Relaxed structures: amorphous Zn48Ge30Ga22 oxide

A learned potential made each cell by melting and quenching, and DFT then relaxed it at 0 K.

A cell of the glass, with its volume free (Ga10Ge12O59Zn20), relaxed in r2SCAN+rVV10:
101
Lattice="10.8296 0 0 0 10.8296 0 0 0 10.8296" pbc="T T T"
Ge 4.403 2.153 0.163
O 2.801 9.014 0.217
O 6.736 6.506 0.274
O 7.822 3.855 0.423
Ga 8.897 0.027 0.511
Zn 9.755 3.248 0.532
Zn 0.783 9.054 0.609
O 2.805 2.664 0.713
Ga 1.402 1.493 1.03
O 5.523 8.994 1.061
O 9.914 5.137 1.341
O 3.776 6.389 1.338
Zn 3.012 4.473 1.401
Zn 8.029 5.579 1.403
Ge 3.95 9.94 1.378
Zn 7.267 2.434 1.461
O 10.275 10.085 1.542
O 5.27 2.388 1.68
Zn 5.57 7.064 1.693
O 1.018 7.321 1.712
O 7.718 0.605 1.773
O 2.297 0.108 2.006
O 0.077 2.227 2.022
Ge 0.19 5.889 2.397
Zn 6.716 9.923 2.534
Ga 2.695 7.217 2.558
O 4.876 0.008 2.695
O 1.506 4.735 2.742
O 3.273 8.91 2.895
O 3.988 4.391 3.271
O 7.649 5.553 3.341
O 8.192 8.914 3.35
Ga 9.741 9.905 3.333
Ge 5.415 1.597 3.353
O 6.793 2.812 3.461
O 5.465 7.068 3.601
Ge 2.056 10.31 3.71
Zn 5.825 4.896 3.828
Ga 0.167 2.177 3.89
O 10.357 6.402 3.962
O 0.61 9.265 3.957
Zn 7.37 7.363 4.068
O 6.653 0.452 4.312
O 9.485 3.147 4.297
Ge 2.602 4.785 4.312
O 2.376 6.62 4.29
O 9.61 0.622 4.427
O 1.59 1.085 4.447
Ga 8.09 1.939 4.502
Zn 9.118 4.982 4.532
O 4.379 2.027 4.711
Zn 4.402 8.228 4.694
Zn 0.759 7.574 4.978
O 1.273 3.663 5.055
O 3.161 10.057 5.094
O 6.259 4.273 5.715
Ga 3.377 0.885 5.814
O 5.885 9.164 5.83
O 3.45 4.776 5.905
O 7.098 6.943 6.036
Ge 6.553 0.12 6.092
Zn 4.678 3.329 6.229
O 7.661 1.609 6.318
O 3.729 7.77 6.434
Zn 9.494 0.682 6.526
O 8.934 5.077 6.51
Ge 1.47 3.178 6.787
Ge 7.196 5.282 6.793
O 7.914 9.984 6.825
O 0.493 7.723 6.863
O 4.944 0.338 6.959
O 2.98 2.248 7.001
Ge 7.133 8.378 7.114
Zn 3.187 6.11 7.178
O 0.121 2.172 7.274
Ga 4.439 9.229 7.294
Zn 9.868 6.382 7.608
O 1.601 4.608 7.818
O 2.66 9.759 7.962
O 8.593 7.835 8.055
Ge 1.516 8.359 8.15
O 10.204 10.732 8.106
O 6.48 5.422 8.33
O 5.887 8.599 8.421
O 2.59 7.097 8.716
Ga 9.487 9.236 8.881
Ga 10.711 1.465 9.106
O 10.387 5.862 9.315
Ge 0.86 4.771 9.483
O 0.383 8.666 9.496
Zn 2.733 10.575 9.669
O 5.101 3.189 9.834
O 0.334 3.164 9.952
Zn 6.522 4.56 9.993
O 1.156 0.615 10.254
O 9.292 1.491 10.347
Zn 6.69 8.306 10.255
O 8.317 9.44 10.293
O 2.049 5.233 10.649
Zn 2.875 7.002 10.57
O 4.227 0.382 10.758

A cell of the glass, with its volume free (Ga8Ge13O58Zn20), relaxed in r2SCAN+rVV10:
99
Lattice="10.7833 0 0 0 10.7833 0 0 0 10.7833" pbc="T T T"
O 4.202 4.201 0.18
O 8.992 4.754 0.184
O 5.018 1.423 0.416
Ge 8.912 3.036 0.626
Ga 5.905 8.023 0.565
Ge 8.711 9.721 0.639
O 0.019 7.359 0.746
O 7.908 8.185 0.783
O 2.11 9.471 0.918
Zn 9.059 6.546 1.142
O 5.192 9.709 1.118
O 8.042 0.383 1.328
O 7.404 2.982 1.51
O 5.825 6.497 1.519
O 10.192 2.446 1.704
Ge 0.713 8.667 1.714
O 10.176 9.875 1.72
Zn 6.37 1.26 1.844
Ge 3.77 4.332 1.919
Zn 6.845 4.837 1.894
O 2.61 3.041 2.117
O 3.154 5.922 2.245
Zn 3.691 9.873 2.421
Zn 0.769 3.437 2.559
Zn 9.508 0.842 2.68
O 5.263 4.012 2.786
O 8.346 5.899 2.81
Zn 4.698 6.89 3.122
O 1.273 8.359 3.294
O 6.158 0.525 3.643
O 0.629 5.179 3.618
O 2.757 0.271 3.739
Zn 1.936 6.631 3.68
O 4.721 8.781 3.775
Zn 3.072 2.191 3.861
O 7.496 8.537 3.863
Ge 7.628 6.807 4.122
O 6.024 6.169 4.426
O 9.129 1.052 4.49
O 1.212 2.699 4.533
Ge 6.235 9.712 4.454
O 7.315 3.68 4.683
Ga 5.543 4.325 4.749
Zn 7.29 1.72 4.829
O 4.012 3.313 5
O 3.41 6.711 4.955
Ge 0.777 4.299 5.115
Ge 2.211 0.024 5.412
O 8.602 6.351 5.594
Ga 3.905 8.347 5.714
O 7.479 10.28 5.8
O 0.505 0.26 5.859
O 10.07 3.783 5.886
Ga 8.393 4.477 5.914
O 5.097 9.826 5.94
Ga 9.349 10.564 5.852
O 2.267 9.157 6.033
Zn 0.055 2.048 6.439
O 1.575 5.134 6.445
O 3.079 1.033 6.537
O 6.3 1.82 6.583
O 5.328 4.642 6.644
Zn 3.7 5.711 6.637
O 9.888 8.957 6.647
Zn 4.449 2.587 6.763
Ga 6.203 0.018 7.088
Ga 8.75 7.608 7.121
O 6.971 7.987 7.096
O 4.253 7.594 7.438
O 9.195 1.04 7.456
Zn 0.846 9.326 7.477
O 8.141 4.108 7.698
O 1.173 2.725 7.916
Ge 1.565 4.4 8.14
Zn 7.473 2.181 8.242
Zn 6.348 4.729 8.215
Ge 5.782 7.669 8.302
Zn 2.435 1.129 8.432
O 3.141 5.057 8.455
O 9.3 6.832 8.648
O 3.93 2.36 8.716
O 0.76 0.175 8.827
O 6.399 0.459 8.846
Zn 9.287 4.902 9.014
O 1.521 8.274 8.994
Ge 9.893 0.671 9.067
O 0.457 5.081 9.282
O 5.89 6.221 9.289
O 3.513 10.316 9.407
O 6.462 3.316 9.56
Zn 0.207 7.021 9.577
O 5.999 8.817 9.626
O 9.193 2.148 9.849
O 9.185 9.989 9.752
Zn 3.991 5.889 9.944
Ge 4.903 2.781 10.088
Ge 2.741 8.892 10.09
Ga 5.237 10.561 10.155
O 3.797 7.622 10.639

A cell of the glass, with its volume free (Ga10Ge12O59Zn20), relaxed in r2SCAN+rVV10:
101
Lattice="10.7475 0 0 0 10.7475 0 0 0 10.7475" pbc="T T T"
O 0.2 3.886 0.069
O 5.367 5.974 0.134
Zn 10.31 10.455 0.337
Zn 6.76 4.685 0.453
Ga 9.563 5.059 0.598
O 7.054 8.451 0.553
O 7.075 0.547 0.677
Zn 3.598 6.319 0.763
O 0.926 9.115 0.81
Zn 5.154 9.458 1.021
O 3.244 10.627 0.986
O 8.794 3.465 1.45
Zn 1.762 4.158 1.398
Ge 0.186 7.464 1.426
O 4.096 2.571 1.51
O 8.05 5.968 1.581
O 3.828 8.086 1.659
Zn 10.443 2.327 1.761
O 9.608 0.573 1.938
Ge 2.423 9.151 1.863
O 10.681 5.753 2.046
Ge 7.777 7.631 1.964
O 9.449 8.319 2.023
Ge 7.858 0.607 2.258
O 6.078 4.235 2.329
Ga 3.881 0.875 2.511
O 3.286 4.998 2.601
O 1.486 7.717 2.666
O 5.277 10.369 2.739
O 1.15 2.961 2.82
Ga 7.72 3.555 2.919
Ge 4.5 3.694 2.995
O 6.542 7.606 3.247
O 7.833 9.878 3.277
O 2.44 10.285 3.308
O 7.348 1.836 3.356
Zn 2.233 6.315 3.775
Zn 9.651 9.326 3.806
O 4.192 2.12 3.857
Zn 9.887 5.725 3.899
Ga 6.179 9.376 4.008
O 8.234 4.656 4.324
Zn 6.574 5.847 4.323
Ga 1.057 3.555 4.601
O 9.422 7.526 4.617
O 5.145 4.483 4.67
O 0.822 5.365 4.686
O 10.744 10.546 4.758
Ge 1.723 10.074 4.974
O 1.67 8.375 5.314
O 10.374 2.777 5.413
O 3.404 6.372 5.399
O 2.661 3.478 5.592
Zn 3.738 1.765 5.724
O 5.932 9.633 5.778
Zn 8.49 3.347 5.904
Ge 3.849 4.743 5.876
O 6.994 6.977 5.862
O 2.484 0.42 6.009
Ga 10.064 1.077 6.035
O 8.264 1.416 6.077
Ge 8.66 7.486 6.179
Ga 2.285 7.287 6.632
Zn 6.768 0.472 6.684
Zn 5.666 7.997 6.834
O 5.239 1.798 6.889
O 8.795 9.083 6.924
O 7.379 4.266 7.265
O 9.318 6.311 7.346
O 3.847 7.982 7.506
O 10.666 0.387 7.616
O 4.225 4.608 7.572
O 1.658 5.99 7.8
Zn 5.745 3.388 7.876
O 0.701 8.465 8.073
Ge 10.097 9.577 8.066
O 0.945 3.102 8.218
Ge 7.962 5.595 8.239
O 6.827 7.003 8.416
Zn 4.607 0.759 8.457
Zn 2.42 4.241 8.535
O 6.541 0.356 8.711
O 3.041 10.334 8.814
Ge 3.48 8.697 9.079
O 9.029 2.309 9.218
Ga 0.956 6.994 9.154
O 3.517 2.135 9.346
Ge 10.685 2.628 9.509
O 9.334 9.58 9.666
O 5.081 8.849 9.834
Zn 7.349 1.885 9.891
O 6.003 3.325 9.915
O 8.296 5.155 9.884
Zn 7.472 9.979 9.923
O 2.571 7.523 10.017
Ga 6.132 7.325 10.056
Zn 2.362 0.815 10.163
Ga 4.244 3.271 10.549
O 10.544 6.771 10.539
O 0.584 1.311 10.614
O 2.937 4.627 10.57

A cell of the glass, with its volume free (Ga8Ge13O58Zn20), relaxed in r2SCAN+rVV10:
99
Lattice="10.7853 0 0 0 10.7853 0 0 0 10.7853" pbc="T T T"
Zn 5.375 1.112 0.129
Ga 8.506 9.945 0.148
Ge 3.86 9.545 0.172
O 3.492 0.552 0.331
O 7.828 8.21 0.253
O 5.827 2.911 0.357
Zn 0.044 3.187 0.395
O 0.273 7.022 0.434
O 10.3 9.636 0.456
Ga 7.339 4.225 0.723
O 0.608 1.305 0.821
O 8.497 5.78 0.934
O 2.975 3.529 1.188
O 3.178 6.158 1.238
Ge 4.682 3.875 1.341
Zn 2.42 1.715 1.388
O 5.867 5.276 1.49
O 8.543 0.324 1.698
Ge 0.183 8.101 1.781
O 0.148 4.145 1.944
Ge 7.878 7.162 1.875
O 3.946 9.093 1.884
Ga 10.41 0.232 2
O 8.038 3.044 2.024
O 5.902 0.758 2.086
Zn 4.603 7.24 2.052
Zn 1.722 5.184 2.18
O 6.407 7.885 2.52
O 0.804 9.63 2.546
Ge 7.421 1.446 2.575
O 9.278 8.013 2.669
Zn 9.376 4.354 2.942
Zn 4.42 10.624 2.927
O 1.073 6.997 2.959
O 5.074 3.447 3.052
O 2.854 1.049 3.229
O 8.008 5.87 3.431
Zn 6.145 5.057 3.578
O 10.643 0.894 3.793
Zn 3.51 2.73 3.977
O 2.575 4.475 3.96
Ga 1.477 0.086 4.055
O 4.723 6.5 4.106
O 7.639 1.199 4.303
Zn 5.853 8.272 4.404
Ga 8.756 7.224 4.567
Ga 1.228 7.687 4.636
O 9.236 3.469 4.677
O 2.139 9.271 4.734
O 4.913 9.999 4.791
Ge 3.384 5.667 4.943
Zn 9.481 1.516 5.219
Zn 6.107 0.73 5.353
O 10.352 7.635 5.394
O 7.421 8.146 5.418
O 4.644 2.096 5.53
O 6.502 4.236 5.466
Ge 8.244 4.265 5.844
O 2.304 6.729 5.767
O 2.219 0.686 5.906
Ga 3.382 9.945 5.898
O 8.693 5.919 6.091
Ge 5.139 3.482 6.421
O 3.968 4.813 6.406
O 0.145 2.328 6.671
O 9.178 10.781 6.725
Ga 10.418 6.792 7.167
Zn 7.51 7.272 7.207
O 6.414 0.633 7.274
Ge 1.65 1.605 7.337
O 8.562 3.44 7.364
O 0.374 5.055 7.377
Zn 10.701 9.887 7.401
O 3.767 9.232 7.488
O 0.717 8.253 7.6
Ge 10.264 3.562 7.815
Zn 2.341 4.732 7.829
O 2.703 2.846 7.879
Ge 7.86 10.605 7.885
O 5.729 3.364 8.023
O 7.051 9.02 8.129
Zn 5.256 10.095 8.202
O 6.124 6.415 8.317
O 1.107 0.308 8.394
O 9.106 7.059 8.424
Zn 2.384 8.225 8.456
O 2.529 6.3 8.948
Ge 6.066 4.797 8.991
O 10.687 3.074 9.378
O 8.337 0.276 9.507
O 7.588 4.447 9.725
Zn 6.408 7.938 9.698
O 4.578 4.848 10.008
O 5.436 10.091 10.141
Zn 9.486 6.729 10.209
O 2.333 9.121 10.193
Ge 3.582 6.278 10.327
Zn 1.056 10.615 10.281
O 4.606 7.732 10.429

A cell of the glass, with its volume free (Ga10Ge12O59Zn20), relaxed in r2SCAN+rVV10:
101
Lattice="10.7566 0 0 0 10.7566 0 0 0 10.7566" pbc="T T T"
O 3.942 0.139 0.106
O 7.029 7.81 0.161
Ga 0.785 8.958 0.294
O 0.711 4.52 0.433
O 3.186 6.699 0.544
O 9.729 9.403 0.533
O 8.991 0.926 0.553
Ge 1.491 6.094 0.816
Zn 7.471 2.005 1.04
Zn 2.536 0.916 1.33
O 2.389 2.79 1.349
O 1.045 10.504 1.313
O 0.565 7.504 1.395
O 4.972 4.415 1.49
O 4.905 8.353 1.68
Ga 4.901 10.185 1.653
Ge 10.113 0.184 1.855
O 6.158 0.726 1.921
Zn 0.492 3.233 1.925
Zn 7.078 7.74 2.039
Ga 3.506 7.175 2.423
O 2.146 5.668 2.498
O 7.563 5.886 2.506
Zn 3.407 3.884 2.638
O 10.429 1.7 2.736
O 7.586 2.809 2.822
O 3.643 0.149 2.89
Zn 6.318 4.533 2.956
Zn 0.423 8.317 3.143
O 2.429 8.484 3.231
O 10.372 4.3 3.285
O 9.91 9.861 3.253
Ga 6.17 1.733 3.472
Ga 9.044 5.606 3.508
O 7.039 8.88 3.524
O 5.071 3.188 3.791
O 4.582 6.436 3.823
Zn 9.186 2.765 4.034
O 10.019 7.055 4.049
Zn 1.023 5.245 4.177
Ge 3.004 9.921 4.25
O 2.689 4.054 4.498
Zn 5.755 7.883 4.566
Zn 8.549 8.428 4.591
O 8.487 4.556 5.003
Ga 3.479 5.675 5.113
O 1.419 9.936 5.065
Zn 10.391 10.722 5.102
O 6.207 1.172 5.227
O 4.321 9.137 5.196
O 3.303 0.836 5.448
O 9.003 1.268 5.362
Zn 4.069 2.9 5.4
O 1.849 6.432 5.448
O 7.283 7.015 5.514
Zn 1.096 8.124 5.679
O 9.79 9.026 5.965
Zn 5.019 10.638 6.191
Ge 7.596 0.93 6.35
Ge 8.071 5.67 6.309
O 4.382 4.988 6.576
O 7.07 10.017 6.768
O 0.671 1.587 6.932
Ge 2.399 1.214 6.952
O 3.381 2.655 7.223
O 9.529 6.239 7.197
O 7.03 4.823 7.413
Ga 9.818 8.066 7.495
O 0.94 8.121 7.618
O 7.391 1.972 7.713
Zn 5.504 6.067 7.813
Ga 3.133 4.476 7.925
O 2.43 10.611 8.059
O 4.97 0.227 8.198
O 6.819 7.509 8.208
O 3.33 6.45 8.314
Ga 6.358 9.338 8.395
Ge 10.71 1.761 8.592
O 1.454 4.225 8.575
O 9.82 0.217 8.678
Zn 7.899 3.732 8.722
O 9.728 3.176 8.811
Ge 2.009 7.429 8.811
Zn 10.464 5.094 8.953
Zn 6.168 1.412 9.097
O 9.009 8.463 9.102
O 4.703 8.722 9.157
Ge 3.643 10.155 9.264
Ge 7.875 7.049 9.612
O 3.773 3.718 9.676
O 7.139 10.435 9.729
O 1.199 1.716 9.835
O 8.671 5.526 9.754
O 5.705 5.696 9.795
O 0.827 6.644 9.842
O 2.231 8.901 9.883
Ge 8.875 10.277 9.997
Ga 1.95 3.355 10.244
O 6.527 2.957 10.257
Ge 5.226 4.215 10.561
Zn 4.957 7.391 10.594

A cell of the glass, with its volume free (Ga8Ge13O58Zn20), relaxed in r2SCAN+rVV10:
99
Lattice="10.7095 0 0 0 10.7095 0 0 0 10.7095" pbc="T T T"
O 0.887 5.119 0.016
O 3.392 8.463 0.088
O 6.71 4.528 0.185
O 9.257 3.44 0.718
O 4.467 5.718 1.139
Zn 8.747 10.615 1.055
O 5.956 8.717 1.181
Ge 2.573 2.314 1.27
O 4.192 2.998 1.324
Zn 0.085 4.311 1.538
O 9.279 6.761 1.481
Ga 0.372 7.243 1.637
Zn 0.905 10.464 1.759
O 2.61 0.712 1.948
Zn 7.942 4.027 1.943
Zn 5.099 7.2 2.177
O 1.505 3.225 2.297
O 10.039 0.752 2.407
Zn 4.49 4.444 2.625
O 1.126 5.933 2.748
O 0.619 8.757 2.669
O 7.679 10.359 2.707
O 6.406 4.168 3.039
Zn 8.297 7.218 3.061
O 4.644 10.012 3.17
Ge 6.288 9.489 3.318
O 9.545 4.009 3.367
O 3.516 7.487 3.399
Zn 0.348 2.315 3.517
O 6.528 7.725 3.456
Zn 3.601 0.874 3.714
Ga 8.854 0.534 3.954
Ge 2.418 6.262 3.966
O 3.397 4.819 4.15
O 4.578 2.473 4.256
Zn 10.441 5.418 4.341
Zn 3.177 9.116 4.322
O 7.576 1.989 4.445
Ge 6.209 3.058 4.408
O 9.559 7.1 4.472
Ga 0.106 8.507 4.505
O 2.053 1.723 4.669
O 9.375 9.703 4.907
O 10.008 1.652 5.04
O 6.675 9.926 5.124
Ga 2.932 3.267 5.203
O 1.493 9.536 5.228
Zn 8.911 3.26 5.254
O 1.394 6.898 5.25
O 1.162 4.122 5.385
O 3.827 10.55 5.611
Zn 0.764 0.621 5.752
O 6.427 4.064 5.837
Ga 8.39 9.018 6.337
Ge 5.441 10.374 6.293
O 9.548 4.701 6.489
O 4.557 6.319 6.567
O 7.373 7.499 6.715
O 3.769 3.552 6.835
Ge 5.095 4.683 6.869
Ge 0.511 4.337 6.978
Zn 2.631 10.005 7.134
O 5.745 1.114 7.247
Zn 1.094 7.406 7.171
O 9.992 8.139 7.245
Zn 8.919 6.453 7.259
O 5.02 9.118 7.405
Ga 5.709 7.414 7.517
O 0.79 0.141 7.63
O 8.195 10.348 7.583
O 1.184 5.598 8.012
O 1.035 3.15 8.201
O 6.094 5.181 8.277
O 2.252 8.459 8.311
O 3.117 0.771 8.471
Zn 9.92 10.042 8.5
Ge 4.757 1.261 8.712
O 8.326 3.33 8.755
Ga 1.305 1.257 9.085
O 8.551 6.117 9.179
Ge 7.462 4.756 9.321
Zn 7.409 10.581 9.271
O 5.288 2.712 9.395
O 5.448 7.537 9.428
Ge 1.742 4.354 9.466
O 3.468 4.833 9.494
O 10.189 1.298 9.594
O 5.447 10.583 9.765
Ge 1.838 8.86 9.964
Ge 8.919 2.345 10.104
Zn 3.85 6.566 10.18
O 8.867 9.409 10.205
O 2.056 2.575 10.306
Zn 9.044 7.525 10.375
Ge 5.11 8.982 10.416
O 1.344 10.452 10.438
Ga 4.884 4.033 10.615
O 0.641 7.762 10.593
O 7.71 1.214 10.673
